Relaxed point defects in MgNb4O10 (P1)

Each is one defect in a periodic cell, named by the atoms that it adds and removes. Nearby atoms may have rearranged, and its site needn't be the most stable one. Unless it was free, the lattice is the bulk crystal's, which may come from another functional.

Ga in place of one Mg atom (GaMg4Nb20O50, charge -1), loosely relaxed in r2SCAN:
75
Lattice="7.4833 1.5726 6.2622 2.5916 -7.1868 -6.2938 7.6394 4.0335 -6.2729" pbc="T T T"
O 9.221 -2.51 -10.4
O 10.958 -0.701 -9.247
Nb 10.019 -2.524 -8.265
O 9.049 -4.078 -8.03
O 8.505 -1.32 -7.965
O 13.538 -1.331 -8.043
O 11.994 0.415 -6.664
O 6.918 -5.19 -6.647
O 10.862 -2.252 -6.566
O 5.82 -2.238 -6.569
O 7.042 0.485 -6.597
Mg 12.677 -1.556 -6.288
Mg 7.612 -1.463 -6.193
O 8.421 2.677 -5.604
O 13.569 -3.088 -5.404
O 3.874 -6.061 -5.287
O 8.49 -3.052 -5.343
O 14.085 -0.466 -5.262
O 9.08 -0.392 -5.214
Nb 12.719 0.908 -4.952
Nb 2.546 -4.651 -4.892
Nb 7.606 -4.703 -4.943
Nb 7.789 1.013 -4.795
Nb 5.114 -1.973 -4.55
Nb 10.146 -1.979 -4.561
Nb 10.026 3.499 -4.551
Nb 15.162 -2.025 -4.549
O 5.929 -3.894 -4.18
O 11.007 -3.878 -4.178
O 11.742 -0.973 -4.19
O 6.678 -0.941 -4.201
O 11.127 1.72 -4.163
O 6.039 1.754 -4.099
O 8.372 -4.733 -2.96
O 14.064 -1.864 -2.874
O 3.994 -1.828 -2.877
O 9.009 -1.832 -2.868
O 13.45 0.844 -2.938
O 3.353 0.86 -2.946
O 8.295 0.768 -2.815
O 8.972 3.779 -2.848
Nb 9.935 1.916 -2.494
Nb 4.927 -3.699 -2.388
Nb 9.951 -3.666 -2.443
Nb 4.926 1.883 -2.358
Nb 14.977 1.914 -2.299
Nb 12.447 4.64 -2.05
Nb 2.454 -0.943 -2.008
Nb 12.504 -0.94 -2.015
Nb 7.452 -0.944 -1.943
O 1.466 -2.483 -1.845
O 6.464 -2.526 -1.819
O 11.489 -2.496 -1.797
O 10.974 0.237 -1.816
O 11.491 3.11 -1.769
O 5.885 0.197 -1.704
O 9.332 -3.625 -0.386
O 9.359 1.999 -0.392
O 3.223 -0.7 -0.3
O 8.285 -0.705 -0.256
O 13.346 4.982 -0.316
Ga 10.026 -5.481 -0.127
Mg 10.093 0.036 -0.075
Mg 5 0.023 0.065
O 5.96 -1.496 0.881
O 10.924 -1.485 0.901
O 11.447 1.123 0.998
O 6.408 1.126 1.057
Nb 10.054 2.473 1.279
Nb 7.535 -0.417 1.769
O 4.036 0.584 2.117
O 9.106 0.65 2.106
O 8.378 -2.321 2.155
O 6.406 -0.26 3.428
O 8.34 1.831 4.524

Ga in place of one Mg atom (GaMg4Nb20O50, atomic moments summing to 0.9 μB), loosely relaxed in r2SCAN:
75
Lattice="7.4833 1.5726 6.2622 2.5916 -7.1868 -6.2938 7.6394 4.0335 -6.2729" pbc="T T T"
O 9.203 -2.489 -10.385
O 10.928 -0.696 -9.236
Nb 10.031 -2.541 -8.26
O 13.542 -1.355 -8.055
O 9.084 1.552 -8.106
O 9.055 -4.087 -8.035
O 8.487 -1.331 -7.937
O 6.924 -5.177 -6.658
O 12.007 0.414 -6.668
O 10.859 -2.253 -6.562
O 5.814 -2.241 -6.557
O 7.021 0.474 -6.6
Mg 12.683 -1.556 -6.286
Mg 7.603 -1.478 -6.147
O 8.426 2.669 -5.597
O 13.58 -3.09 -5.408
O 3.849 -6.046 -5.267
O 8.489 -3.059 -5.336
O 14.09 -0.472 -5.264
O 9.061 -0.391 -5.218
Nb 12.733 0.915 -4.951
Nb 7.57 -4.679 -4.943
Nb 2.502 -4.642 -4.882
Nb 7.825 1.021 -4.732
Nb 15.166 -2.029 -4.554
Nb 10.025 3.508 -4.551
Nb 5.102 -1.973 -4.539
Nb 10.154 -1.981 -4.55
O 5.906 -3.907 -4.178
O 11.009 -3.871 -4.181
O 11.741 -0.965 -4.193
O 6.674 -0.947 -4.178
O 11.132 1.73 -4.174
O 6.041 1.753 -4.117
O 8.382 -4.752 -2.989
O 14.068 -1.869 -2.881
O 3.983 -1.839 -2.869
O 9.007 -1.831 -2.871
O 3.355 0.855 -2.946
O 13.47 0.851 -2.936
O 8.31 0.768 -2.79
O 8.986 3.79 -2.835
Nb 9.953 1.922 -2.494
Nb 4.901 -3.721 -2.378
Nb 9.955 -3.66 -2.438
Nb 4.929 1.876 -2.366
Nb 14.982 1.881 -2.197
Nb 12.47 4.647 -2.072
Nb 7.434 -0.976 -1.953
Nb 2.451 -0.944 -2.005
Nb 12.515 -0.946 -2.011
O 6.466 -2.554 -1.829
O 11.483 -2.49 -1.795
O 10.996 0.244 -1.831
O 11.534 3.114 -1.787
O 5.889 0.19 -1.706
O 9.323 -3.621 -0.383
O 9.381 2.005 -0.397
O 3.208 -0.694 -0.304
O 8.297 -0.696 -0.264
O 13.364 4.979 -0.337
Ga 10.038 -5.483 -0.119
Mg 10.116 0.03 -0.098
Mg 4.98 0.027 0.06
O 5.956 -1.494 0.853
O 10.904 -1.493 0.917
O 6.418 1.136 1.018
O 11.445 1.111 1.005
Nb 10.065 2.479 1.279
Nb 7.53 -0.339 1.673
O 4.049 0.582 2.092
O 9.094 0.664 2.103
O 8.33 -2.232 2.171
O 6.444 -0.337 3.377
O 8.335 1.834 4.524

In in place of one Mg atom (InMg4Nb20O50, charge +1), loosely relaxed in r2SCAN:
75
Lattice="7.4833 1.5726 6.2622 2.5916 -7.1868 -6.2938 7.6394 4.0335 -6.2729" pbc="T T T"
O 9.249 -2.523 -10.479
O 10.978 -0.691 -9.233
Nb 10.062 -2.507 -8.276
O 9.04 -4.039 -8.082
O 9.039 1.6 -8.051
O 8.534 -1.303 -8.042
O 13.543 -1.327 -8.042
O 6.922 -5.179 -6.632
O 5.821 -2.238 -6.559
O 10.862 -2.232 -6.579
O 11.972 0.444 -6.65
O 6.915 0.456 -6.645
Mg 7.644 -1.57 -6.321
Mg 12.678 -1.544 -6.291
O 8.521 -3.06 -5.376
O 13.539 -3.058 -5.361
O 8.98 -0.453 -5.262
O 8.568 2.467 -5.274
O 3.997 -6.037 -5.229
O 14.035 -0.44 -5.233
Nb 7.639 -4.676 -4.95
Nb 2.58 -4.647 -4.909
Nb 7.579 0.855 -4.917
Nb 12.666 0.923 -4.948
Nb 10.135 -1.956 -4.56
Nb 5.101 -1.985 -4.549
Nb 15.117 -2.001 -4.506
Nb 10.175 3.613 -4.481
O 5.962 -3.873 -4.158
O 10.995 -3.851 -4.188
O 11.701 -0.924 -4.166
O 6.658 -0.939 -4.148
O 5.943 1.737 -4.121
O 10.995 1.72 -4.136
O 8.38 -4.721 -2.946
O 3.999 -1.826 -2.866
O 9.019 -1.799 -2.873
O 3.349 0.875 -2.932
O 8.35 0.853 -2.923
O 13.42 0.886 -2.938
O 14.049 -1.829 -2.832
O 9.02 3.779 -2.844
Nb 4.937 -3.693 -2.381
Nb 9.954 -3.654 -2.443
Nb 9.919 1.882 -2.381
Nb 14.991 1.912 -2.386
Nb 4.915 1.903 -2.34
Nb 2.477 -0.947 -2.002
Nb 7.458 -0.941 -1.967
Nb 12.482 -0.925 -1.994
Nb 12.456 4.651 -2.043
O 6.46 -2.494 -1.784
O 11.489 -2.47 -1.798
O 11.47 3.121 -1.829
O 5.921 0.243 -1.721
O 10.951 0.261 -1.739
O 9.382 -3.552 -0.388
O 9.374 2.016 -0.37
O 3.209 -0.669 -0.266
O 8.265 -0.676 -0.273
O 13.206 4.883 -0.278
Mg 5.035 0.032 0.021
Mg 10.071 0.036 0.001
In 15.105 5.569 -0.036
O 5.918 -1.481 0.936
O 10.955 -1.478 0.907
O 6.422 1.144 1.04
O 11.46 1.142 1.02
Nb 10.076 2.489 1.33
Nb 7.536 -0.385 1.748
O 8.404 -2.288 2.122
O 4.101 0.64 2.128
O 9.125 0.637 2.095
O 6.443 -0.219 3.443
O 8.41 1.865 4.445

In in place of one Mg atom (InMg4Nb20O50, charge -1), loosely relaxed in r2SCAN:
75
Lattice="7.4833 1.5726 6.2622 2.5916 -7.1868 -6.2938 7.6394 4.0335 -6.2729" pbc="T T T"
O 9.245 -2.528 -10.466
O 10.894 -0.806 -9.07
Nb 10.04 -2.538 -8.22
O 9.035 -4.1 -8.081
O 13.546 -1.345 -8.119
O 8.489 -1.359 -8.003
O 9.039 1.58 -8.017
O 11.95 0.428 -6.676
O 6.914 0.454 -6.651
O 6.932 -5.188 -6.641
O 5.831 -2.246 -6.579
O 10.872 -2.267 -6.54
Mg 12.685 -1.538 -6.363
Mg 7.61 -1.563 -6.26
In 17.67 -1.519 -6.231
O 8.555 -3.054 -5.409
O 13.513 -3.046 -5.368
O 14.025 -0.445 -5.268
O 4.072 -5.992 -5.17
O 8.977 -0.451 -5.23
O 8.527 2.485 -5.247
Nb 7.686 -4.677 -4.953
Nb 12.629 0.902 -4.998
Nb 7.541 0.828 -4.902
Nb 2.785 -4.532 -4.744
Nb 4.96 -2.111 -4.586
Nb 10.136 -1.977 -4.52
Nb 15.114 -1.989 -4.514
Nb 10.18 3.601 -4.476
O 6.088 -3.873 -4.173
O 10.973 -3.875 -4.153
O 6.611 -0.973 -4.173
O 11.697 -0.913 -4.176
O 5.906 1.725 -4.13
O 10.984 1.704 -4.148
O 13.44 0.872 -2.965
O 8.401 -4.749 -2.939
O 3.937 -1.819 -2.858
O 8.987 -1.816 -2.852
O 3.295 0.884 -2.918
O 8.326 0.851 -2.92
O 14.05 -1.818 -2.843
O 9 3.765 -2.832
Nb 4.897 -3.686 -2.504
Nb 9.941 -3.64 -2.371
Nb 9.896 1.886 -2.403
Nb 15.008 1.89 -2.391
Nb 4.881 1.906 -2.349
Nb 12.468 4.656 -2.06
Nb 7.378 -0.969 -2.013
Nb 2.436 -0.937 -1.986
Nb 12.482 -0.901 -1.999
O 11.545 -2.478 -1.875
O 11.469 3.114 -1.855
O 6.439 -2.521 -1.757
O 10.948 0.281 -1.77
O 5.855 0.23 -1.739
O 9.34 2.043 -0.391
O 9.509 -3.508 -0.349
O 8.193 -0.655 -0.305
O 13.2 4.89 -0.29
O 3.195 -0.679 -0.245
Mg 9.986 0.111 -0.078
Mg 5.02 0.038 0.028
O 10.917 -1.391 0.616
O 5.893 -1.495 0.927
O 6.456 1.132 1.026
O 11.405 1.17 1.044
Nb 10.052 2.495 1.335
Nb 7.534 -0.423 1.723
O 8.5 -2.258 2.146
O 4.129 0.614 2.092
O 9.091 0.637 2.112
O 6.438 -0.263 3.417
O 8.369 1.852 4.499

W in place of one Nb atom (Mg5Nb19O50W, charge +1), loosely relaxed in r2SCAN:
75
Lattice="7.4833 1.5726 6.2622 2.5916 -7.1868 -6.2938 7.6394 4.0335 -6.2729" pbc="T T T"
O 9.261 -2.493 -10.422
O 11.1 -0.616 -9.2
Nb 10.044 -2.539 -8.267
O 9.047 -4.066 -8.051
O 13.564 -1.263 -8.051
O 9.048 1.568 -8.051
O 8.543 -1.304 -8.018
O 6.916 -5.178 -6.652
O 12.012 0.459 -6.719
O 10.861 -2.242 -6.576
O 6.92 0.437 -6.645
O 5.811 -2.249 -6.549
Mg 7.627 -1.554 -6.283
Mg 12.678 -1.559 -6.305
O 8.503 -3.07 -5.36
O 13.554 -3.07 -5.368
O 14.04 -0.443 -5.263
O 8.507 2.545 -5.339
O 3.954 -6.045 -5.238
O 8.995 -0.443 -5.248
Nb 2.575 -4.691 -4.963
Nb 7.629 -4.704 -4.96
Nb 12.664 0.913 -4.959
Nb 7.618 0.916 -4.947
Nb 10.13 -1.978 -4.55
Nb 5.074 -2 -4.506
Nb 15.17 -1.979 -4.546
Nb 10.131 3.628 -4.523
O 10.996 -3.874 -4.166
O 6.642 -0.943 -4.166
O 11.698 -0.927 -4.199
O 10.996 1.735 -4.157
O 5.944 -3.875 -4.117
O 5.958 1.744 -4.135
O 8.38 -4.73 -2.958
O 13.427 0.877 -2.969
O 9.019 -1.816 -2.874
O 14.063 -1.827 -2.868
O 3.348 0.854 -2.931
O 8.374 0.862 -2.93
O 4.004 -1.894 -2.801
O 9.025 3.8 -2.846
W 4.965 -3.694 -2.373
Nb 9.956 -3.695 -2.399
Nb 4.911 1.906 -2.371
Nb 9.957 1.907 -2.382
Nb 14.998 1.906 -2.387
Nb 2.406 -0.929 -1.979
Nb 7.464 -0.927 -2.001
Nb 12.504 -0.933 -1.998
Nb 12.517 4.681 -2.002
O 6.422 -2.509 -1.845
O 11.489 -2.467 -1.814
O 10.978 0.271 -1.754
O 11.476 3.168 -1.798
O 5.928 0.248 -1.739
O 9.364 -3.584 -0.388
O 9.382 2.005 -0.368
O 3.213 -0.672 -0.281
O 8.263 -0.686 -0.3
O 13.295 4.957 -0.289
Mg 10.07 -5.589 -0.021
Mg 5.03 0.02 0.001
Mg 10.085 0.02 -0.015
O 5.919 -1.498 0.909
O 10.961 -1.493 0.909
O 6.412 1.138 1.028
O 11.449 1.116 1.045
Nb 10.07 2.492 1.33
Nb 7.538 -0.408 1.735
O 8.418 -2.293 2.132
O 4.068 0.639 2.107
O 9.108 0.629 2.112
O 6.427 -0.245 3.417
O 8.372 1.842 4.535

W in place of one Nb atom (Mg5Nb19O50W, charge -1), loosely relaxed in r2SCAN:
75
Lattice="7.4833 1.5726 6.2622 2.5916 -7.1868 -6.2938 7.6394 4.0335 -6.2729" pbc="T T T"
Mg 10.188 -3.043 -12.444
O 9.259 -2.527 -10.466
O 10.974 -0.766 -9.081
Nb 10.036 -2.536 -8.241
O 9.049 -4.101 -8.077
O 13.561 -1.27 -8.144
O 8.497 -1.355 -7.991
O 9.041 1.547 -8.017
O 11.979 0.457 -6.759
O 6.938 -5.182 -6.665
O 5.828 -2.258 -6.575
O 10.87 -2.279 -6.554
O 6.916 0.439 -6.644
Mg 12.685 -1.563 -6.397
Mg 7.603 -1.547 -6.227
O 8.538 -3.066 -5.388
O 13.523 -3.064 -5.386
O 14.014 -0.459 -5.303
O 8.484 2.555 -5.319
O 4.033 -6.014 -5.201
O 8.99 -0.442 -5.225
Nb 7.67 -4.703 -4.961
Nb 12.622 0.885 -5.031
Nb 7.6 0.902 -4.932
Nb 2.765 -4.59 -4.807
Nb 15.162 -1.98 -4.56
Nb 4.981 -2.095 -4.532
Nb 10.13 -2.009 -4.512
Nb 10.141 3.611 -4.523
O 6.044 -3.905 -4.152
O 6.616 -0.993 -4.181
O 11.682 -0.916 -4.209
O 5.925 1.727 -4.152
O 10.989 1.72 -4.166
O 10.976 -3.889 -4.115
O 13.441 0.859 -2.991
O 8.404 -4.742 -2.949
O 9.001 -1.829 -2.853
O 14.058 -1.825 -2.883
O 3.308 0.868 -2.911
O 8.359 0.864 -2.93
O 3.931 -1.899 -2.803
O 9.009 3.778 -2.848
W 4.922 -3.663 -2.515
Nb 4.895 1.905 -2.374
Nb 9.944 1.916 -2.399
Nb 14.994 1.883 -2.39
Nb 9.946 -3.684 -2.299
Nb 7.407 -0.964 -2.026
Nb 2.367 -0.932 -1.967
Nb 12.51 -0.91 -2.007
Nb 12.513 4.696 -2.02
O 11.523 -2.467 -1.869
O 6.41 -2.525 -1.827
O 5.882 0.231 -1.752
O 10.979 0.289 -1.774
O 11.468 3.168 -1.811
O 9.347 2.025 -0.378
O 9.473 -3.549 -0.306
O 3.212 -0.685 -0.271
O 8.214 -0.676 -0.309
O 13.285 4.964 -0.304
Mg 10.017 0.087 -0.079
Mg 5.025 0.023 0.011
O 10.935 -1.418 0.663
O 5.9 -1.511 0.915
O 6.444 1.124 1.023
O 11.395 1.146 1.07
Nb 10.044 2.497 1.34
Nb 7.534 -0.448 1.723
O 4.103 0.609 2.075
O 9.075 0.633 2.141
O 8.496 -2.273 2.159
O 6.423 -0.275 3.409
O 8.333 1.824 4.606

W in place of one Nb atom (Mg5Nb19O50W, atomic moments summing to 0.9 μB), loosely relaxed in r2SCAN:
75
Lattice="7.4833 1.5726 6.2622 2.5916 -7.1868 -6.2938 7.6394 4.0335 -6.2729" pbc="T T T"
O 9.25 -2.505 -10.435
O 10.993 -0.694 -9.21
Nb 10.063 -2.493 -8.259
O 9.064 -4.047 -8.075
O 13.572 -1.297 -8.06
O 9.065 1.553 -8.058
O 8.513 -1.323 -7.987
O 11.985 0.441 -6.661
O 6.942 -5.18 -6.645
O 10.875 -2.24 -6.56
O 6.913 0.426 -6.616
O 5.771 -2.248 -6.492
Mg 12.69 -1.541 -6.32
Mg 7.602 -1.553 -6.247
O 8.526 -3.067 -5.381
O 13.552 -3.066 -5.375
O 8.504 2.531 -5.343
O 3.95 -6.066 -5.246
O 8.98 -0.453 -5.219
O 14.035 -0.449 -5.24
Nb 7.668 -4.696 -4.95
Nb 12.657 0.913 -4.954
Nb 2.569 -4.714 -4.918
Nb 7.617 0.915 -4.916
W 5.05 -2.021 -4.525
Nb 10.137 -1.98 -4.534
Nb 15.161 -1.99 -4.535
Nb 10.137 3.626 -4.518
O 11.016 -3.871 -4.157
O 6 -3.807 -4.193
O 11.694 -0.927 -4.152
O 6.596 -1.004 -4.14
O 5.949 1.727 -4.129
O 10.994 1.733 -4.143
O 8.386 -4.735 -2.948
O 4.013 -1.778 -2.862
O 9.02 -1.832 -2.858
O 3.344 0.891 -2.916
O 8.374 0.866 -2.928
O 13.421 0.87 -2.931
O 14.061 -1.826 -2.848
O 9.019 3.78 -2.844
Nb 9.971 -3.693 -2.387
Nb 4.955 -3.635 -2.439
Nb 9.963 1.91 -2.366
Nb 14.995 1.905 -2.359
Nb 4.934 1.913 -2.346
Nb 2.424 -0.929 -1.988
Nb 7.469 -0.937 -1.965
Nb 12.505 -0.93 -1.978
Nb 12.505 4.687 -1.985
O 11.503 -2.473 -1.786
O 11.491 3.143 -1.793
O 6.493 -2.486 -1.74
O 5.934 0.253 -1.72
O 10.966 0.255 -1.731
O 9.381 -3.586 -0.378
O 9.402 2.001 -0.353
O 3.218 -0.675 -0.271
O 8.286 -0.686 -0.264
O 13.301 4.945 -0.276
Mg 10.073 -5.595 -0.027
Mg 5.032 0.024 0.018
Mg 10.093 0.018 0.018
O 5.914 -1.488 0.938
O 10.967 -1.495 0.977
O 6.436 1.128 1.041
O 11.483 1.106 1.078
Nb 10.09 2.486 1.352
Nb 7.544 -0.425 1.757
O 8.389 -2.317 2.14
O 4.067 0.649 2.102
O 9.12 0.63 2.108
O 6.432 -0.245 3.431
O 8.375 1.829 4.531

Te in place of one Nb atom (Mg5Nb19O50Te, charge +1), loosely relaxed in r2SCAN:
75
Lattice="7.4833 1.5726 6.2622 2.5916 -7.1868 -6.2938 7.6394 4.0335 -6.2729" pbc="T T T"
O 9.284 -2.498 -10.448
O 10.951 -0.691 -9.167
Nb 10.072 -2.531 -8.271
O 9.07 -4.082 -8.12
O 8.532 -1.334 -8.036
O 13.524 -1.304 -8.01
O 6.969 -5.248 -6.718
O 10.896 -2.253 -6.58
O 6.955 0.424 -6.639
O 11.951 0.416 -6.601
O 5.811 -2.217 -6.538
Mg 7.654 -1.555 -6.298
Mg 12.671 -1.549 -6.209
O 8.598 -3.082 -5.482
O 8.519 2.548 -5.384
O 13.546 -3.067 -5.341
O 3.998 -6.018 -5.239
O 9.012 -0.447 -5.245
O 14.043 -0.43 -5.233
Te 7.643 -4.705 -4.969
Nb 2.626 -4.648 -4.929
Nb 7.643 0.934 -4.934
Nb 12.707 0.942 -4.856
Nb 5.036 -1.819 -4.673
Nb 10.097 -1.991 -4.559
Nb 10.133 3.625 -4.559
Nb 15.206 -1.966 -4.546
O 6.657 -0.944 -4.186
O 5.953 1.731 -4.18
O 10.996 1.721 -4.156
O 10.959 -3.886 -4.119
O 11.705 -0.967 -4.149
O 5.591 -3.601 -4.03
O 3.339 0.848 -2.991
O 8.387 0.875 -2.952
O 4.047 -1.876 -2.887
O 9.016 -1.832 -2.861
O 14.054 -1.836 -2.866
O 13.438 0.896 -2.941
O 9.042 3.789 -2.871
O 8.437 -4.782 -2.81
Nb 4.93 1.91 -2.401
Nb 9.962 1.917 -2.39
Nb 15.059 1.923 -2.367
Nb 9.94 -3.692 -2.348
Nb 4.878 -3.743 -2.233
Nb 7.438 -0.966 -2.002
Nb 12.472 -0.963 -2.025
Nb 2.439 -0.891 -2.02
Nb 12.521 4.632 -1.974
O 1.457 -2.463 -1.815
O 11.528 -2.501 -1.754
O 5.916 0.23 -1.815
O 10.967 0.255 -1.756
O 6.438 -2.498 -1.737
O 11.495 3.112 -1.73
O 9.336 2.04 -0.38
O 9.381 -3.591 -0.342
O 3.245 -0.694 -0.319
O 8.208 -0.662 -0.298
O 13.295 4.94 -0.268
Mg 5.059 0.019 -0.056
Mg 10.07 -5.556 -0.007
Mg 9.994 0.066 -0.046
O 5.909 -1.47 0.931
O 10.887 -1.427 0.853
O 6.439 1.191 0.954
O 11.422 1.178 0.964
Nb 9.968 2.563 1.325
Nb 7.527 -0.405 1.747
O 8.413 -2.274 2.109
O 9.107 0.646 2.073
O 4.095 0.52 2.168
O 6.442 -0.245 3.439
O 8.414 1.841 4.559

Te in place of one Nb atom (Mg5Nb19O50Te, charge -1), loosely relaxed in r2SCAN:
75
Lattice="7.4833 1.5726 6.2622 2.5916 -7.1868 -6.2938 7.6394 4.0335 -6.2729" pbc="T T T"
Mg 10.216 -3.126 -12.528
O 9.285 -2.596 -10.525
O 10.877 -0.923 -9.26
Nb 10.094 -2.493 -8.279
O 9.035 -4.088 -8.108
O 8.515 -1.369 -8.104
O 13.511 -1.333 -7.805
O 6.863 -5.139 -6.654
O 6.959 0.437 -6.665
O 5.84 -2.228 -6.562
O 10.848 -2.245 -6.548
O 12.045 0.431 -6.469
Mg 7.674 -1.555 -6.364
Mg 12.603 -1.477 -6.023
O 8.482 -3.072 -5.359
O 8.526 2.511 -5.367
O 4.021 -6.088 -5.301
O 13.511 -3.072 -5.333
O 8.998 -0.469 -5.254
O 14.109 -0.394 -5.158
Nb 7.607 0.901 -4.973
Nb 2.677 -4.686 -4.901
Nb 7.538 -4.665 -4.925
Nb 5.066 -1.843 -4.662
Nb 12.929 1.057 -4.648
Nb 10.13 3.584 -4.559
Nb 10.097 -1.99 -4.517
Nb 15.184 -2.016 -4.538
O 10.906 -3.92 -4.154
O 5.907 -3.64 -4.183
O 6.664 -0.919 -4.168
O 5.949 1.701 -4.159
O 11.703 -0.99 -4.124
O 11.107 1.763 -4.123
O 4.1 -1.728 -2.985
O 3.319 0.88 -2.992
O 8.267 -4.719 -2.91
O 14.031 -1.854 -2.867
O 8.403 0.824 -2.945
O 9.014 3.687 -2.877
O 8.999 -1.849 -2.841
O 13.355 0.777 -2.729
Nb 15.024 1.925 -2.489
Nb 9.891 -3.735 -2.352
Nb 4.944 1.945 -2.369
Nb 9.976 1.877 -2.386
Nb 2.404 -0.918 -2.083
Te 5.015 -3.685 -2.022
Nb 12.44 -1.015 -1.977
Nb 7.45 -0.913 -1.994
Nb 12.494 4.652 -1.969
O 11.489 -2.589 -1.8
O 1.523 -2.509 -1.843
O 5.905 0.242 -1.776
O 11.504 3.109 -1.764
O 6.585 -2.575 -1.694
O 10.914 0.174 -1.717
O 9.401 -3.65 -0.372
O 9.359 2.04 -0.39
O 3.195 -0.656 -0.349
O 8.235 -0.648 -0.322
O 13.297 4.891 -0.269
Mg 4.972 0.12 -0.064
Mg 9.995 0.046 0.047
O 5.87 -1.391 0.681
O 10.969 -1.47 0.851
O 11.472 1.18 0.921
O 6.312 1.19 1.092
Nb 9.96 2.518 1.351
Nb 7.4 -0.518 1.712
O 9.105 0.599 2.03
O 8.515 -2.293 2.059
O 3.985 0.696 2.19
O 6.402 -0.23 3.458
O 8.318 1.764 4.508

Te in place of one Nb atom (Mg5Nb19O50Te, atomic moments summing to 0.9 μB), loosely relaxed in r2SCAN:
75
Lattice="7.4833 1.5726 6.2622 2.5916 -7.1868 -6.2938 7.6394 4.0335 -6.2729" pbc="T T T"
Mg 10.241 -3.116 -12.518
O 9.26 -2.516 -10.457
O 11.014 -0.705 -9.224
Nb 10.076 -2.499 -8.288
O 9.024 -4.026 -8.063
O 8.587 -1.262 -8.057
O 13.546 -1.333 -8.029
O 8.871 1.65 -7.997
O 6.127 -2.42 -7.035
O 6.94 -5.2 -6.659
O 12.006 0.372 -6.663
O 10.832 -2.275 -6.567
O 6.873 0.376 -6.599
Mg 7.695 -1.551 -6.348
Mg 12.635 -1.555 -6.289
O 13.535 -3.097 -5.434
O 8.501 -3.04 -5.336
O 14.095 -0.444 -5.331
O 8.488 2.546 -5.281
O 3.967 -6.038 -5.22
O 9.009 -0.421 -5.242
Nb 12.654 0.956 -4.962
Nb 2.608 -4.655 -4.924
Nb 7.65 -4.698 -4.931
Nb 7.601 0.897 -4.922
Te 5.208 -1.929 -4.661
Nb 15.178 -1.916 -4.688
Nb 10.105 -1.997 -4.536
Nb 10.119 3.64 -4.513
O 11.74 -0.971 -4.277
O 10.986 -3.89 -4.152
O 10.998 1.721 -4.172
O 6.01 -4.057 -4.104
O 5.916 1.817 -4.126
O 6.74 -0.785 -3.987
O 14.085 -2.004 -3.059
O 13.451 0.858 -3.066
O 8.383 -4.731 -2.965
O 3.357 0.85 -2.899
O 8.389 0.918 -2.893
O 9.062 -1.756 -2.83
O 9.05 3.792 -2.811
Nb 4.965 -3.663 -2.392
O 3.803 -2.021 -2.352
Nb 9.982 1.901 -2.366
Nb 15.024 1.945 -2.375
Nb 9.945 -3.686 -2.342
Nb 4.966 1.876 -2.294
Nb 12.51 -0.959 -2.193
Nb 2.399 -0.891 -1.962
Nb 7.485 -0.926 -1.985
Nb 12.493 4.661 -2.027
O 11.505 -2.506 -1.88
O 6.496 -2.502 -1.812
O 11.031 0.271 -1.751
O 11.529 3.115 -1.785
O 5.915 0.253 -1.671
O 9.352 -3.583 -0.351
O 8.294 -0.646 -0.268
O 9.423 1.995 -0.342
O 13.328 4.941 -0.311
O 3.139 -0.568 -0.216
Mg 4.993 0.017 0.046
Mg 10.119 0.047 -0.027
O 10.948 -1.487 0.846
O 5.928 -1.497 0.862
O 6.432 1.136 1.015
O 11.459 1.117 1.113
Nb 10.045 2.519 1.377
Nb 7.553 -0.395 1.73
O 8.424 -2.266 2.133
O 4.106 0.587 2.109
O 9.1 0.646 2.16
O 6.375 -0.255 3.356
O 8.284 1.868 4.575

Fe in place of one Mg atom (FeMg4Nb20O50, atomic moments summing to 3.9 μB), loosely relaxed in r2SCAN:
75
Lattice="7.4833 1.5726 6.2622 2.5916 -7.1868 -6.2938 7.6394 4.0335 -6.2729" pbc="T T T"
O 9.255 -2.51 -10.424
O 10.968 -0.69 -9.214
Nb 10.051 -2.514 -8.268
O 9.052 -4.061 -8.076
O 9.049 1.558 -8.056
O 8.516 -1.325 -8.007
O 13.567 -1.325 -8.027
O 6.92 -5.185 -6.65
O 5.81 -2.254 -6.559
O 10.866 -2.247 -6.571
O 6.921 0.432 -6.636
O 11.975 0.431 -6.639
Mg 7.613 -1.542 -6.26
Mg 12.679 -1.549 -6.286
O 8.506 -3.069 -5.37
O 13.555 -3.069 -5.369
O 8.516 2.547 -5.358
O 9.01 -0.435 -5.253
O 4.021 -6.013 -5.232
O 14.05 -0.445 -5.248
Nb 7.622 -4.691 -4.955
Nb 2.562 -4.713 -4.945
Nb 7.627 0.925 -4.94
Nb 12.674 0.915 -4.939
Nb 10.134 -1.973 -4.56
Nb 5.075 -1.995 -4.527
Nb 15.157 -1.998 -4.536
Nb 10.148 3.617 -4.524
O 5.953 -3.881 -4.153
O 10.988 -3.88 -4.179
O 6.657 -0.947 -4.188
O 11.707 -0.943 -4.173
O 5.958 1.736 -4.139
O 10.996 1.725 -4.148
O 8.376 -4.742 -2.959
O 9.016 -1.815 -2.882
O 14.064 -1.827 -2.856
O 3.34 0.877 -2.931
O 8.379 0.875 -2.945
O 13.419 0.875 -2.947
O 9.019 3.78 -2.856
O 3.976 -1.824 -2.842
Nb 4.913 -3.705 -2.379
Nb 9.942 -3.681 -2.414
Nb 4.917 1.904 -2.366
Nb 9.962 1.91 -2.376
Nb 15.001 1.908 -2.375
Nb 2.417 -0.935 -1.974
Nb 7.46 -0.934 -1.998
Nb 12.496 -0.938 -1.998
Nb 12.506 4.672 -1.989
O 6.452 -2.477 -1.805
O 11.494 -2.482 -1.815
O 11.5 3.128 -1.788
O 5.923 0.251 -1.744
O 10.962 0.252 -1.748
O 9.33 -3.507 -0.434
O 9.372 2.009 -0.368
O 3.23 -0.68 -0.276
O 8.257 -0.664 -0.294
O 13.318 4.947 -0.276
Fe 10.058 -5.463 0.026
Mg 5.042 0.027 0.001
Mg 10.077 0.013 -0.01
O 5.916 -1.491 0.918
O 10.95 -1.508 0.908
O 6.408 1.135 1.033
O 11.434 1.122 1.031
Nb 10.062 2.489 1.334
Nb 7.532 -0.409 1.742
O 8.393 -2.302 2.124
O 4.078 0.623 2.123
O 9.094 0.645 2.124
O 6.429 -0.249 3.422
O 8.387 1.875 4.556
